Relaxed point defects in HgBe2Zn2S5 (Cmc21)

Each is one defect in a periodic cell, named by the atoms that it adds and removes. Nearby atoms may have rearranged, and its site needn't be the most stable one. Unless it was free, the lattice is the bulk crystal's, which may come from another functional.

P in place of one S atom (Be16Hg8PS39Zn16, charge +1), relaxed in r2SCAN+rVV10:
80
Lattice="-9.1779 -3.2359 6.0982 9.1779 3.2359 6.0982 -9.1779 9.7077 0" pbc="T T T"
S -6.833 9.237 2.027
S -1.988 5.583 2.095
S -11.194 8.872 2.108
S -3.573 2.141 2.347
S -5.68 5.422 2.324
S -0.135 1.916 2.543
S -9.154 5.113 2.502
Be -7.293 4.263 3.05
Be -1.807 7.44 3.042
Zn -12.92 7.571 3.032
Be -1.944 1.034 3.074
Zn -5.518 1.088 3.073
Zn -3.711 4.365 3.055
Hg -0.031 4.379 3.109
Zn -5.393 7.617 3.05
Hg -9.489 7.465 3.185
Be 1.59 1.116 3.252
S -7.193 -2.351 5.043
S -11.157 4.092 5.14
S 2.025 7.326 5.149
S -2.025 0.849 5.173
S -7.164 4.096 5.152
S -1.99 7.327 5.155
S 1.939 0.877 5.253
S -12.674 7.565 5.34
S -5.669 1.077 5.4
S -14.82 4.348 5.377
S -3.503 4.347 5.376
S 3.508 4.313 5.397
S -5.664 7.587 5.359
S -3.461 10.794 5.378
S -9.167 1.337 5.601
S 0.008 4.593 5.606
S -9.175 7.811 5.622
S 0.06 11.08 5.695
Be -16.426 5.544 6.019
Hg -9.145 -1.153 6.103
Zn -5.5 -1.142 6.076
Zn -3.716 2.137 6.075
Zn 3.742 2.078 6.071
Be -11.025 2.217 6.081
Be -7.309 2.211 6.067
Zn -12.844 5.372 6.1
Zn -5.471 5.371 6.096
Zn 5.487 5.371 6.131
Be -1.852 5.461 6.092
Be 1.857 5.465 6.107
Zn -3.688 8.597 6.1
Hg 0.008 8.568 6.058
Zn 3.71 8.606 6.101
Be -11.059 8.683 6.111
Be -7.314 8.68 6.1
Be -1.836 11.936 6.092
Hg -0.081 2.128 6.157
Hg -9.167 5.289 6.157
S -7.212 2.361 8.196
S -1.978 5.606 8.202
S 1.997 5.622 8.211
S -11.212 8.82 8.23
S -7.187 8.812 8.201
P -5.815 -1.733 8.291
S -3.482 2.132 8.405
S 3.497 2.136 8.385
S -12.581 5.313 8.414
S -5.65 5.359 8.422
S -3.502 8.596 8.422
S -0.029 1.886 8.648
S -9.151 5.143 8.666
Be 1.838 1.005 9.061
Be -7.31 4.26 9.135
Zn -3.667 4.365 9.147
Be -1.849 7.473 9.131
Be -1.86 0.978 9.165
Hg 0.013 4.37 9.185
Zn -12.898 7.5 9.156
Hg -9.192 7.64 9.236
Zn -5.474 7.572 9.151
Zn -5.451 1.519 9.304
S -2.007 0.863 11.271
S -3.501 4.335 11.473

P in place of one S atom (Be16Hg8PS39Zn16, charge +3), loosely relaxed in r2SCAN+rVV10:
80
Lattice="-9.1779 -3.2359 6.0982 9.1779 3.2359 6.0982 -9.1779 9.7077 0" pbc="T T T"
S -10.865 9.038 2.015
S -7.5 9.062 2.034
S -2.077 5.646 2.078
P -0.016 0.683 2.226
S -3.525 2.177 2.287
S -5.707 5.367 2.308
S -3.574 8.66 2.33
S -9.183 5.019 2.397
Be -7.329 4.208 3.035
Be -1.908 7.529 3.035
Zn -5.512 1.156 3.068
Zn -3.723 4.353 3.082
Be -2.331 0.885 3.231
Be 2.386 0.88 3.234
Hg -0.009 4.84 3.151
Zn -13.1 7.387 3.211
Zn -5.226 7.377 3.213
Hg -9.167 7.17 3.405
S -7.175 -2.298 5.088
S -11.165 4.105 5.142
S -7.195 4.103 5.136
S -2.021 7.34 5.143
S 2.01 7.341 5.146
S -2.056 0.887 5.208
S 2.076 0.893 5.206
S -5.667 1.122 5.376
S -14.855 4.375 5.41
S -3.527 4.368 5.377
S 3.495 4.366 5.387
S -12.659 7.58 5.417
S -5.666 7.58 5.417
S -3.473 10.836 5.406
S -9.185 1.3 5.635
S -0.012 4.591 5.58
S 0.015 11.092 5.553
S -9.159 7.871 5.692
Be -16.503 5.549 5.944
Be -1.827 12.016 5.932
Hg 0 2.127 6.035
Zn 5.483 5.377 6.028
Hg 0.005 8.623 5.955
Zn -5.484 -1.09 6.063
Be -11.048 2.219 6.065
Be -7.326 2.219 6.064
Zn -3.752 2.191 6.14
Zn 3.774 2.198 6.12
Zn -5.502 5.349 6.131
Zn -12.867 5.356 6.095
Be -1.885 5.472 6.102
Be 1.859 5.478 6.1
Zn -3.678 8.621 6.11
Zn 3.699 8.621 6.077
Be -11.042 8.725 6.123
Be -7.279 8.729 6.127
Hg -9.174 5.245 6.199
Hg -9.183 -1.086 6.34
S -7.132 2.397 8.174
S -1.996 5.587 8.206
S 1.968 5.588 8.206
S -11.164 8.872 8.207
S -7.12 8.877 8.213
S -5.632 -1.031 8.408
S -3.502 2.161 8.423
S 3.598 2.178 8.425
S -5.662 5.391 8.439
S -3.472 8.6 8.423
S 0.033 1.896 8.547
S -9.196 5.15 8.677
Be -1.837 1.058 9.1
Be 1.887 1.059 9.102
Be -7.293 4.282 9.136
Be -1.854 7.438 9.136
Hg -9.139 7.668 9.121
Zn -5.446 1.175 9.196
Hg -0.026 4.327 9.204
Zn -3.7 4.352 9.163
Zn -12.829 7.641 9.183
Zn -5.463 7.573 9.175
S -1.983 0.931 11.18
S -3.521 4.361 11.479

P in place of one S atom (Be16Hg8PS39Zn16, atomic moments summing to 0.6 μB), loosely relaxed in r2SCAN+rVV10:
80
Lattice="-9.1779 -3.2359 6.0982 9.1779 3.2359 6.0982 -9.1779 9.7077 0" pbc="T T T"
S -1.96 5.599 2.103
S -11.209 8.797 2.101
S -7.169 8.848 2.122
S -3.539 2.125 2.324
S -5.659 5.37 2.329
S -3.5 8.592 2.331
S -9.173 5.135 2.541
P 0.003 1.772 2.611
Be -1.932 0.947 3.03
Hg 0.073 4.221 2.964
Be -7.316 4.253 3.034
Zn -3.669 4.35 3.038
Be -1.838 7.471 3.038
Be 1.944 1 3.119
Zn -5.496 1.11 3.071
Zn -12.901 7.558 3.069
Hg -9.176 7.627 3.081
Zn -5.469 7.571 3.063
S -11.185 4.115 5.148
S -7.166 4.115 5.146
S -7.22 -2.342 5.185
S -2.015 0.861 5.158
S 2.038 0.856 5.211
S -1.998 7.344 5.151
S 2.009 7.345 5.152
S -5.673 1.1 5.391
S -3.498 4.34 5.366
S 3.507 4.333 5.375
S -14.85 4.353 5.38
S -12.688 7.58 5.388
S -5.666 7.574 5.386
S -3.498 10.814 5.372
S -9.172 1.397 5.534
S 0.011 4.583 5.547
S -9.172 7.83 5.603
S 0.007 11.065 5.609
Zn -5.486 -1.116 6.115
Zn -3.709 2.137 6.106
Hg 0.007 2.1 6.101
Zn 3.727 2.134 6.134
Be -11.03 2.243 6.086
Be -7.316 2.246 6.084
Hg -9.175 5.334 6.11
Zn -12.879 5.373 6.108
Zn -5.463 5.364 6.102
Zn 5.467 5.378 6.094
Be -16.497 5.482 6.101
Be -1.853 5.462 6.065
Be 1.862 5.462 6.074
Zn -3.698 8.609 6.103
Hg 0.005 8.572 6.116
Zn 3.707 8.608 6.105
Be -11.034 8.7 6.102
Be -7.308 8.691 6.122
Be -1.86 11.938 6.083
Hg -9.213 -1.038 6.248
S -7.162 2.392 8.2
S -1.999 5.616 8.181
S 2.001 5.616 8.189
S -11.166 8.849 8.213
S -7.173 8.844 8.233
S -5.635 -1.105 8.442
S -3.5 2.142 8.427
S -5.665 5.367 8.427
S -3.51 8.597 8.427
S 3.497 2.135 8.454
S -0.007 1.89 8.631
S -9.172 5.137 8.635
Be -7.318 4.256 9.14
Zn -3.69 4.352 9.147
Hg -0.001 4.371 9.123
Be -1.852 7.486 9.132
Zn -12.854 7.569 9.149
Be -1.859 1.017 9.156
Be 1.841 1.02 9.158
Zn -5.463 1.11 9.15
Hg -9.177 7.615 9.187
Zn -5.472 7.569 9.157
S -1.995 0.879 11.266
S -3.501 4.355 11.47

P in place of one S atom (Be16Hg8PS39Zn16, charge +2, atomic moments summing to 0.6 μB), loosely relaxed in r2SCAN+rVV10:
80
Lattice="-9.1779 -3.2359 6.0982 9.1779 3.2359 6.0982 -9.1779 9.7077 0" pbc="T T T"
S -1.467 -0.491 2.045
S -2.06 5.616 2.073
S -7.101 8.759 2.076
P -0.145 1.171 2.332
S -3.598 2.168 2.306
S -5.685 5.368 2.315
S -3.498 8.643 2.358
S -9.185 5.063 2.485
Be -7.319 4.229 3.029
Be -1.872 7.506 3.036
Be 1.985 0.823 3.112
Zn -5.546 1.125 3.09
Zn -3.738 4.361 3.08
Zn -5.392 7.531 3.094
Be -2.214 1.058 3.239
Hg -0.012 4.788 3.157
Zn -13.181 7.354 3.23
Hg -8.966 7.399 3.192
S -7.17 4.118 5.136
S -1.997 7.327 5.144
S 2.014 7.325 5.141
S -7.213 -2.336 5.151
S 2.051 0.834 5.179
S -2.051 0.889 5.234
S -11.185 4.121 5.154
S -5.677 1.1 5.394
S -14.825 4.341 5.363
S -3.508 4.349 5.376
S 3.506 4.337 5.387
S -12.693 7.577 5.419
S -5.646 7.587 5.394
S -3.431 10.87 5.452
S -9.177 1.391 5.556
S -0.004 4.552 5.589
S -9.172 7.825 5.626
S 0.041 11.056 5.573
Zn 5.486 5.369 6.046
Be -16.464 5.475 6.036
Be -1.746 12.058 5.967
Zn -5.515 -1.114 6.123
Hg 0.059 2.065 6.074
Zn 3.747 2.145 6.092
Be -11.05 2.239 6.055
Be -7.315 2.247 6.056
Zn -3.757 2.18 6.15
Hg -9.171 5.298 6.14
Zn -12.882 5.355 6.142
Zn -5.472 5.372 6.1
Be -1.877 5.464 6.099
Be 1.869 5.461 6.088
Zn -3.667 8.629 6.077
Hg 0.011 8.574 6.052
Zn 3.706 8.601 6.093
Be -11.032 8.693 6.106
Be -7.3 8.682 6.126
Hg -9.193 -0.948 6.301
S -7.138 2.372 8.172
S -2.017 5.608 8.201
S 1.972 5.597 8.194
S -11.193 8.846 8.206
S -7.157 8.851 8.223
S -5.724 -1.123 8.449
S -3.535 2.135 8.439
S 3.542 2.154 8.42
S -5.663 5.374 8.415
S -3.477 8.608 8.404
S 0.009 1.882 8.583
S -9.172 5.119 8.649
Be -1.862 1.035 9.101
Be 1.855 1.023 9.143
Be -7.29 4.263 9.13
Hg -0.035 4.339 9.13
Hg -9.182 7.621 9.139
Zn -5.468 7.562 9.147
Zn -5.478 1.089 9.18
Zn -3.71 4.343 9.156
Be -1.859 7.467 9.154
Zn -12.877 7.612 9.206
S -1.958 0.95 11.185
S -3.508 4.35 11.469

P in place of one S atom (Be36Hg18PS89Zn36, charge -1), relaxed in r2SCAN+rVV10:
180
Lattice="9.1779 9.7077 -6.0982 -9.1779 9.7077 6.0982 9.1779 -3.2359 12.1964" pbc="T T T"
S 7.131 8.823 -4.003
Hg 9.18 7.682 -3.053
Zn 5.459 7.565 -3.042
Be 7.279 10.708 -3.046
S 1.998 7.34 -0.952
S 7.153 10.57 -0.912
S 1.993 13.814 -0.948
S 3.499 4.343 -0.72
S 5.663 7.573 -0.715
S 3.496 10.816 -0.72
S 5.675 14.048 -0.725
S 9.177 7.833 -0.519
Zn 5.461 5.368 0.014
Be 1.838 5.463 -0.002
Hg -0.005 8.544 0.025
Zn 3.69 8.602 -0.003
Be 7.311 8.701 -0.001
Be 11.042 8.701 -0.006
Zn 5.469 11.842 0.015
Be 1.85 11.937 -0.013
Hg 0.003 15.059 0.036
Zn 3.705 15.071 -0.013
Hg 0.005 2.015 0.205
S -1.98 5.627 2.109
S 1.981 5.625 2.108
S 7.17 8.837 2.115
S 11.185 8.841 2.109
S -2.004 12.086 2.105
S 1.996 12.086 2.103
S 3.544 2.127 2.326
S 5.657 5.367 2.333
S 3.507 8.616 2.324
S 5.669 11.841 2.337
S 3.516 15.062 2.318
S 9.179 5.13 2.535
S 0 8.371 2.545
S 9.179 11.587 2.509
P -0.001 1.8 2.599
S -0.005 14.857 2.554
Be 1.897 1 3.049
Hg -0.001 4.173 2.997
Zn -3.664 4.349 3.038
Zn 3.66 4.343 3.044
Be 7.314 4.256 3.036
Be -1.86 7.483 3.036
Be 1.859 7.482 3.034
Be 7.326 10.722 3.035
Be 11.036 10.725 3.03
Zn 3.694 10.822 3.049
Be -1.862 13.964 3.038
Be 1.853 13.964 3.033
Zn 3.718 17.268 3.036
Zn 5.495 1.113 3.051
Zn 5.466 7.572 3.052
Hg 9.179 7.616 3.067
Zn 12.882 7.586 3.06
Zn -3.703 10.819 3.056
Hg -0.006 10.848 3.064
Zn 5.486 14.048 3.052
S 11.174 4.104 5.147
S 16.35 7.329 5.112
S -7.165 10.57 5.111
S 11.181 10.577 5.15
S 2.022 0.862 5.181
S 7.172 4.107 5.152
S -2.013 7.348 5.155
S 2.007 7.346 5.154
S 7.175 10.581 5.156
S -2.008 13.817 5.155
S 1.995 13.815 5.151
S 5.676 1.108 5.376
S 3.502 4.344 5.378
S -5.661 7.57 5.366
S 5.666 7.577 5.38
S 12.686 7.577 5.379
S -3.508 10.821 5.377
S 3.507 10.819 5.376
S 5.668 14.049 5.375
S 3.511 17.281 5.367
S 0 4.639 5.589
S 9.174 7.819 5.59
S 0.001 11.055 5.588
Hg -0.001 2.161 6.041
Zn 5.472 -1.098 6.105
Zn 3.702 2.132 6.106
Be 7.321 2.229 6.087
Be 11.035 2.227 6.083
Hg 9.173 5.329 6.124
Zn 5.464 5.367 6.107
Zn 12.873 5.367 6.097
Be -1.853 5.469 6.09
Be 1.85 5.468 6.091
Be 16.481 5.476 6.073
Zn -3.706 8.614 6.107
Hg -0.008 8.558 6.112
Zn 3.696 8.606 6.095
Zn 14.687 8.585 6.095
Be -7.302 8.715 6.067
Be 7.315 8.702 6.085
Be 11.037 8.7 6.083
Zn -5.501 11.832 6.097
Zn 5.472 11.845 6.108
Hg 9.186 11.812 6.116
Be -1.858 11.939 6.083
Be 1.857 11.939 6.084
Hg -0.009 15.063 6.105
Zn 3.697 15.075 6.094
Be 7.322 15.17 6.077
S 7.18 2.369 8.198
S 11.169 2.37 8.193
S -2.003 5.613 8.21
S 2.013 5.614 8.209
S -7.134 8.825 8.188
S 7.175 8.85 8.202
S 11.162 8.851 8.2
S -1.986 12.087 8.199
S 2.008 12.085 8.199
S 7.178 15.309 8.187
S 5.666 -1.098 8.419
S 3.519 2.136 8.432
S 5.669 5.375 8.426
S 12.673 5.373 8.422
S -3.495 8.61 8.426
S 3.516 8.611 8.422
S 14.812 8.601 8.422
S 5.671 11.844 8.425
S 12.693 11.842 8.424
S 3.514 15.082 8.42
S 9.171 5.126 8.641
S 0.008 8.363 8.636
S 9.176 11.612 8.638
Be 7.314 4.242 9.137
Be 11.033 4.244 9.132
Hg 0.004 4.354 9.127
Be -1.853 7.486 9.137
Be 1.868 7.486 9.134
Zn 12.861 7.588 9.15
Be 7.322 10.725 9.139
Be 11.038 10.73 9.132
Zn 3.702 10.821 9.147
Be 1.863 13.962 9.13
Zn 5.485 14.053 9.149
Zn 5.49 1.106 9.162
Hg 9.174 1.135 9.213
Zn 12.854 1.104 9.156
Zn 3.701 4.347 9.154
Zn 5.484 7.58 9.152
Hg 9.174 7.611 9.174
Hg 0.004 10.849 9.167
Hg 9.187 14.107 9.175
S 7.163 4.11 11.249
S 2.001 7.339 11.245
S -2.003 7.342 11.25
S 7.178 10.582 11.256
S 5.676 1.102 11.48
S 3.511 4.338 11.475
S 5.668 7.581 11.474
S 3.505 10.812 11.467
S 5.659 14.038 11.469
S 9.175 1.335 11.689
S 0 4.585 11.664
S 9.171 7.812 11.693
S 0.001 11.054 11.682
S 9.177 14.302 11.689
Zn 3.71 2.124 12.201
Be 7.335 2.229 12.195
Zn 5.471 5.372 12.21
Be 1.859 5.459 12.173
Hg -0.001 8.564 12.228
Zn 3.695 8.603 12.191
Be 7.317 8.704 12.186
Zn 5.469 11.84 12.21
S 2.007 5.604 14.282
S 5.668 5.382 14.525
S 3.51 8.607 14.509
S 5.651 11.831 14.528
S -0.001 8.357 14.73
Zn 3.704 4.345 15.24
Be -1.864 7.478 15.223
Be 1.865 7.479 15.222
